Relaxed surfaces of Ag2MgGeO4 (I-4)

Miller indices refer to the conventional cell with roughly a = 5.1 Å, c = 8.8 Å. A slab's termination, or an adsorbate's site, needn't be the most stable one. Unless it was free, the lattice is the bulk crystal's, which may come from another functional.

A (102) slab (14 Ag, 7 Ge, 7 Mg and 28 O atoms), relaxed in r2SCAN+rVV10 with the first 24 atoms held:
56
Lattice="5.0429 0 0 0 13.2056 0 0 0 24.7272" pbc="T T F"
O 1.343 2.847 10.455
O 0.826 12.404 10.591
Ag 2.521 0.825 10.69
Ge 2.521 4.127 10.69
O 1.696 5.676 10.697
Mg 2.521 7.428 10.69
Ag 2.521 10.73 10.69
O 1.179 8.786 11.017
O 3.864 7.524 12.083
O 3.347 3.875 12.218
Ag 0 2.201 12.318
Ag 0 5.503 12.318
Ge 0 8.804 12.318
O 4.217 10.353 12.324
Mg 0 12.105 12.318
O 3.7 0.257 12.644
O 1.343 12.201 13.71
O 0.826 8.552 13.846
Ge 2.521 0.275 13.945
Mg 2.521 3.577 13.945
Ag 2.521 6.878 13.945
Ag 2.521 10.18 13.945
O 1.696 1.824 13.952
O 1.179 4.934 14.272
O 2.513 6.49 6.366
Ag 1.718 4.721 7.027
O 1.759 9.217 7.343
O 0.938 2.943 7.388
Ge 2.221 7.572 7.64
Mg 2.416 10.984 7.68
O 1.255 12.456 7.766
Ag 2.445 1.564 7.86
Ag 0.129 5.997 8.844
O 3.948 11.215 8.809
O 4.242 0.906 8.996
Mg 5.011 2.752 9.032
O 3.39 7.578 8.957
Ag 0.045 9.171 8.982
Ge 0.049 12.575 9.004
O 3.75 4.183 9.435
O 3.883 3.674 15.337
O 3.34 13.111 15.464
Ge 0.039 4.937 15.626
O 4.232 6.51 15.591
Mg 0.052 8.214 15.608
Ag 0.155 11.713 15.574
O 3.971 9.774 16.005
Ag 4.941 1.795 16.178
Ge 2.408 9.87 16.722
O 1.569 8.404 16.808
Ag 2.488 6.047 16.852
Ag 2.434 2.948 16.997
O 0.815 4.765 17.166
Mg 2.434 13.117 17.165
O 1.913 11.29 17.489
O 1.292 1.276 17.675

A (102) slab (28 Ag, 14 Ge, 14 Mg and 56 O atoms), relaxed in r2SCAN+rVV10 with the first 44 atoms held:
112
Lattice="10.0858 0 0 0 13.2056 0 0 0 25.7933" pbc="T T F"
Ag 2.521 0.825 10.69
Ag 7.564 0.825 10.69
Ge 2.521 4.127 10.69
Ge 7.564 4.127 10.69
O 1.696 5.676 10.697
O 6.739 5.676 10.697
Mg 2.521 7.428 10.69
Mg 7.564 7.428 10.69
Ag 2.521 10.73 10.69
Ag 7.564 10.73 10.69
O 1.179 8.786 11.017
O 6.222 8.786 11.017
O 3.864 7.524 12.083
O 8.907 7.524 12.083
O 3.347 3.875 12.218
O 8.39 3.875 12.218
Ag 0 2.201 12.318
Ag 5.043 2.201 12.318
Ag 0 5.503 12.318
Ag 5.043 5.503 12.318
Ge 0 8.804 12.318
Ge 5.043 8.804 12.318
O 4.217 10.353 12.324
O 9.26 10.353 12.324
Mg 0 12.105 12.318
Mg 5.043 12.105 12.318
O 3.7 0.257 12.644
O 8.743 0.257 12.644
O 1.343 12.201 13.71
O 6.386 12.201 13.71
O 0.826 8.552 13.846
O 5.869 8.552 13.846
Ge 2.521 0.275 13.945
Ge 7.564 0.275 13.945
Mg 2.521 3.577 13.945
Mg 7.564 3.577 13.945
Ag 2.521 6.878 13.945
Ag 7.564 6.878 13.945
Ag 2.521 10.18 13.945
Ag 7.564 10.18 13.945
O 1.696 1.824 13.952
O 6.739 1.824 13.952
O 1.179 4.934 14.272
O 6.222 4.934 14.272
O 7.498 6.49 6.387
Ag 6.75 4.708 7.072
Ag 1.87 4.998 7.349
O 1.828 9.065 7.299
O 6.774 9.244 7.27
O 5.986 2.922 7.425
O 1.072 3.125 7.426
Ge 2.248 7.404 7.638
Ge 7.26 7.624 7.622
Mg 2.417 10.88 7.659
Mg 7.448 10.996 7.67
O 1.272 12.369 7.731
O 6.285 12.464 7.742
Ag 7.502 1.543 7.89
Ag 2.486 1.638 7.86
O 3.951 11.171 8.765
O 8.998 11.178 8.771
Ag 5.171 5.994 8.881
Ag 0.125 9.182 8.946
O 4.236 0.877 9.012
O 9.337 0.883 8.95
Mg 0.013 2.746 8.99
O 3.424 7.572 8.961
O 8.398 7.66 8.953
Ag 5.109 9.151 8.983
Ge 0.071 12.532 8.966
Ge 5.075 12.54 8.982
Mg 5.012 2.724 9.064
Ag 10.066 5.997 9.068
O 8.755 4.112 9.409
O 3.732 4.173 9.412
O 1.329 2.85 10.486
O 6.366 2.849 10.501
O 0.817 12.32 10.56
O 5.849 12.314 10.559
O 3.869 3.869 15.29
O 8.291 12.726 15.325
O 8.954 3.536 15.416
Ag 0.175 11.586 15.526
Ge 10.074 4.867 15.561
Ge 5.052 5.104 15.562
O 4.208 6.664 15.573
Mg 0.118 8.189 15.619
Ag 5.468 11.435 15.561
O 3.14 13.169 15.588
O 9.331 6.475 15.653
Mg 5.125 8.346 15.651
O 9.019 9.679 15.934
O 3.943 9.871 16
Ag 4.955 0.716 16.431
Ag 7.502 6.259 16.838
O 1.644 8.424 16.808
Ge 2.389 9.958 16.765
Ag 2.438 5.975 16.857
O 6.588 8.612 16.906
Ge 7.602 9.986 16.877
Ag 0.331 2.424 17.012
O 10.074 0.451 17.08
Ag 3.4 2.921 17.143
O 0.819 4.494 17.075
Mg 1.901 0.03 17.232
O 5.751 5.041 17.177
Mg 8.151 13.178 17.194
Ag 6.307 3.054 17.404
O 6.645 1.089 17.513
O 1.924 11.313 17.641
O 7.538 11.363 17.821
O 1.928 1.828 18.068

A (102) slab (22 Ag, 11 Ge, 11 Mg and 44 O atoms), relaxed in r2SCAN+rVV10 with the first 32 atoms held:
88
Lattice="5.0429 0 0 0 13.2056 0 0 0 31.2377" pbc="T T F"
O 3.7 0.257 12.644
O 1.343 12.201 13.71
O 0.826 8.552 13.846
Ge 2.521 0.275 13.945
Mg 2.521 3.577 13.945
Ag 2.521 6.878 13.945
Ag 2.521 10.18 13.945
O 1.696 1.824 13.952
O 1.179 4.934 14.272
O 3.864 3.673 15.338
O 3.347 0.024 15.474
Ag 0 1.651 15.573
Ge 0 4.952 15.573
O 4.217 6.501 15.58
Mg 0 8.254 15.573
Ag 0 11.555 15.573
O 3.7 9.611 15.9
O 1.343 8.35 16.966
O 0.826 4.701 17.101
Ag 2.521 3.027 17.2
Ag 2.521 6.328 17.2
Ge 2.521 9.629 17.2
O 1.696 11.178 17.207
Mg 2.521 12.931 17.2
O 1.179 1.083 17.527
O 3.864 13.027 18.593
O 3.347 9.378 18.729
Ge 0 1.101 18.828
O 4.217 2.65 18.835
Mg 0 4.402 18.828
Ag 0 7.704 18.828
Ag 0 11.005 18.828
O 2.563 6.436 6.395
Ag 1.741 4.668 7.013
O 0.948 2.892 7.357
O 1.722 9.126 7.405
Ge 2.239 7.5 7.679
Mg 2.37 10.9 7.705
O 1.238 12.402 7.736
Ag 2.432 1.481 7.829
Ag 0.136 5.97 8.789
O 3.919 11.167 8.782
O 4.233 0.854 8.986
Mg 5.018 2.687 8.99
O 3.387 7.487 9.009
Ge 0.023 12.512 8.966
Ag 5.041 9.157 9.085
O 3.766 4.131 9.392
O 1.342 2.791 10.437
Ge 2.526 4.088 10.614
O 1.638 5.622 10.644
O 0.796 12.319 10.552
Ag 2.519 0.79 10.693
Mg 2.527 7.332 10.766
Ag 2.513 10.821 10.846
O 1.205 8.738 11.018
O 3.891 7.48 12.111
O 3.29 3.877 12.198
Ag 5.036 2.237 12.271
Ag 0.015 5.371 12.273
Ge 0.011 8.772 12.312
O 4.234 10.329 12.307
Mg 0 12.104 12.305
O 3.714 5.754 19.161
O 1.411 4.436 20.17
Ag 2.501 12.23 20.332
O 0.839 0.858 20.357
Ag 2.52 2.414 20.42
Mg 2.492 9.013 20.444
Ge 2.535 5.78 20.46
O 1.648 7.274 20.472
O 1.14 10.382 20.753
O 3.858 9.135 21.827
Ag 0.137 3.993 22.006
O 3.348 5.427 21.982
O 4.212 11.985 22.05
Mg 0.051 0.477 22.101
Ge 0.004 10.408 22.116
O 3.985 2.044 22.509
Ag 4.924 7.291 22.758
Ge 2.407 2.132 23.188
O 1.575 0.662 23.294
Ag 2.464 11.532 23.316
Ag 2.417 8.442 23.53
Mg 2.414 5.387 23.67
O 0.789 10.254 23.651
O 1.88 3.555 23.927
O 1.298 6.756 24.22

A (102) slab (44 Ag, 22 Ge, 22 Mg and 88 O atoms), relaxed in r2SCAN+rVV10 with the first 64 atoms held:
176
Lattice="10.0858 0 0 0 13.2056 0 0 0 32.3038" pbc="T T F"
O 1.343 12.201 13.71
O 6.386 12.201 13.71
O 0.826 8.552 13.846
O 5.869 8.552 13.846
Ge 2.521 0.275 13.945
Ge 7.564 0.275 13.945
Mg 2.521 3.577 13.945
Mg 7.564 3.577 13.945
Ag 2.521 6.878 13.945
Ag 7.564 6.878 13.945
Ag 2.521 10.18 13.945
Ag 7.564 10.18 13.945
O 1.696 1.824 13.952
O 6.739 1.824 13.952
O 1.179 4.934 14.272
O 6.222 4.934 14.272
O 3.864 3.673 15.338
O 8.907 3.673 15.338
O 3.347 0.024 15.474
O 8.39 0.024 15.474
Ag 0 1.651 15.573
Ag 5.043 1.651 15.573
Ge 0 4.952 15.573
Ge 5.043 4.952 15.573
O 4.217 6.501 15.58
O 9.26 6.501 15.58
Mg 0 8.254 15.573
Mg 5.043 8.254 15.573
Ag 0 11.555 15.573
Ag 5.043 11.555 15.573
O 3.7 9.611 15.9
O 8.743 9.611 15.9
O 1.343 8.35 16.966
O 6.386 8.35 16.966
O 0.826 4.701 17.101
O 5.869 4.701 17.101
Ag 2.521 3.027 17.2
Ag 7.564 3.027 17.2
Ag 2.521 6.328 17.2
Ag 7.564 6.328 17.2
Ge 2.521 9.629 17.2
Ge 7.564 9.629 17.2
O 1.696 11.178 17.207
O 6.739 11.178 17.207
Mg 2.521 12.931 17.2
Mg 7.564 12.931 17.2
O 1.179 1.083 17.527
O 6.222 1.083 17.527
O 3.864 13.027 18.593
O 8.907 13.027 18.593
O 3.347 9.378 18.729
O 8.39 9.378 18.729
Ge 0 1.101 18.828
Ge 5.043 1.101 18.828
O 4.217 2.65 18.835
O 9.26 2.65 18.835
Mg 0 4.402 18.828
Mg 5.043 4.402 18.828
Ag 0 7.704 18.828
Ag 5.043 7.704 18.828
Ag 0 11.005 18.828
Ag 5.043 11.005 18.828
O 3.7 5.76 19.155
O 8.743 5.76 19.155
O 7.565 6.436 6.445
Ag 6.773 4.652 7.064
Ag 1.845 4.942 7.333
O 1.836 8.997 7.347
O 6.774 9.168 7.316
O 5.988 2.868 7.383
O 1.086 3.051 7.371
Ge 2.223 7.336 7.708
Ge 7.262 7.553 7.685
Mg 2.434 10.802 7.708
Mg 7.451 10.914 7.712
O 1.309 12.311 7.734
Ag 2.482 1.547 7.812
Ag 7.491 1.468 7.83
O 6.307 12.4 7.751
Ag 5.177 5.961 8.833
O 3.973 11.107 8.796
O 9.019 11.118 8.774
O 9.341 0.826 8.902
Mg 0.02 2.682 8.925
Ge 0.077 12.475 8.938
O 4.233 0.816 8.987
Mg 5.01 2.654 9.013
Ag 10.057 5.974 9.047
O 3.413 7.482 9.019
O 8.37 7.589 9.04
Ag 0.101 9.104 8.979
Ag 5.088 9.066 9.011
Ge 5.082 12.484 8.975
O 8.762 4.036 9.372
O 3.748 4.114 9.382
O 1.325 2.797 10.443
O 6.36 2.753 10.47
O 0.808 12.321 10.549
Ag 7.633 0.779 10.645
Ge 7.551 4.042 10.622
Ge 2.524 4.076 10.63
O 6.698 5.599 10.635
O 5.863 12.321 10.56
Ag 2.521 0.798 10.676
O 1.664 5.624 10.68
Mg 2.544 7.339 10.779
Mg 7.54 7.335 10.795
Ag 2.516 10.828 10.838
Ag 7.569 10.838 10.852
O 1.201 8.73 11.003
O 6.235 8.752 11.017
O 3.898 7.481 12.123
O 8.936 7.476 12.106
O 3.304 3.865 12.2
O 8.334 3.862 12.197
Ag 5.021 2.22 12.312
Ag 10.077 2.207 12.261
Ag 5.063 5.385 12.285
Ag 10.082 5.364 12.281
Ge 0.016 8.768 12.307
Ge 5.052 8.783 12.317
O 4.226 10.335 12.308
O 9.28 10.324 12.298
Mg 0.007 12.098 12.301
Mg 5.047 12.103 12.305
O 3.692 0.242 12.635
O 8.74 0.242 12.637
O 6.419 4.384 20.064
O 1.427 4.488 20.149
O 0.863 0.833 20.339
Ag 7.606 12.318 20.33
O 5.892 0.891 20.358
Ag 2.507 2.453 20.42
Ag 2.569 12.3 20.382
Ag 7.654 2.422 20.529
Ge 7.565 5.681 20.456
Ge 2.53 5.841 20.477
O 6.74 7.211 20.53
O 1.679 7.35 20.459
Mg 7.642 8.923 20.541
Mg 2.53 9.069 20.453
O 1.183 10.458 20.734
O 6.393 10.459 20.779
O 3.975 9.342 21.703
O 8.244 4.853 21.824
Ag 5.407 3.704 21.901
Ag 0.232 3.837 21.944
O 9.056 8.982 21.949
Ge 5.15 10.583 22.02
O 4.298 12.139 22.034
Mg 0.167 0.447 22.113
O 3.153 5.505 22.102
Ge 0.033 10.373 22.066
Mg 5.182 0.635 22.157
O 9.357 11.954 22.178
O 9.101 1.944 22.486
O 3.984 2.143 22.527
Ag 5.006 6.168 22.933
O 1.699 0.67 23.298
Ge 2.417 2.217 23.252
Ag 2.535 11.462 23.316
O 6.637 0.924 23.424
Ge 7.684 2.275 23.422
Ag 7.506 11.825 23.361
O 0.016 5.958 23.464
Ag 0.397 7.923 23.453
O 0.917 9.981 23.544
Ag 3.458 8.403 23.579
Mg 8.203 5.421 23.683
Mg 1.91 5.508 23.723
O 5.804 10.494 23.652
Ag 6.358 8.511 23.887
O 6.706 6.547 23.993
O 1.909 3.58 24.093
O 7.663 3.627 24.397
O 1.966 7.317 24.521
